Relaxed surfaces of CdCaP2S6 (C2)

Miller indices refer to the conventional cell with roughly a = 6.3 Å, b = 11.0 Å, c = 6.9 Å, beta = 107.8°. A slab's termination, or an adsorbate's site, needn't be the most stable one. Unless it was free, the lattice is the bulk crystal's, which may come from another functional.

A (001) slab (2 Ca, 2 Cd, 4 P and 12 S atoms), relaxed in r2SCAN+rVV10:
20
Lattice="6.3379 0 0 3.169 5.4923 0 0 0 25.028" pbc="T T F"
S 3.366 1.72 7.503
S 6.414 3.846 7.499
S 9.39 5.423 7.501
P 4.278 0.001 8.083
Ca 1.102 1.835 9.205
Cd 4.273 3.658 9.196
P 7.445 5.491 10.319
S 5.177 1.722 10.908
S 8.48 3.844 10.903
S 5.495 5.414 10.885
S 1.333 1.722 14.12
S 4.367 3.844 14.125
S 7.353 5.414 14.143
P 5.403 5.491 14.709
Ca 5.408 1.835 15.823
Cd 2.237 3.658 15.832
P 2.232 0.001 16.945
S 3.144 1.72 17.525
S 6.434 3.846 17.529
S 3.458 5.423 17.527

A (001) slab (3 Ca, 3 Cd, 6 P and 18 S atoms), relaxed in r2SCAN+rVV10 with the first 10 atoms held:
30
Lattice="6.3379 0 0 3.169 5.4923 0 0 0 31.6277" pbc="T T F"
S 1.323 1.72 14.11
S 4.366 3.845 14.112
S 7.346 5.42 14.133
P 2.229 0 14.696
Ca 5.396 1.839 15.814
Cd 2.227 3.654 15.814
P 2.226 0 16.932
S 3.132 1.72 17.518
S 6.427 3.845 17.516
S 3.446 5.42 17.495
S 3.366 1.72 7.503
S 6.414 3.846 7.499
S 9.39 5.423 7.501
P 4.278 0.001 8.083
Ca 1.102 1.835 9.205
Cd 4.273 3.658 9.196
P 7.445 5.491 10.319
S 5.177 1.722 10.908
S 8.48 3.844 10.903
S 5.495 5.414 10.885
S 5.615 1.722 20.719
S 2.312 3.844 20.725
S 5.297 5.414 20.743
P 3.347 5.491 21.309
Ca 3.352 1.835 22.422
Cd 6.52 3.658 22.432
P 0.177 0.001 23.544
S 1.089 1.72 24.125
S 4.379 3.846 24.129
S 7.74 5.423 24.126
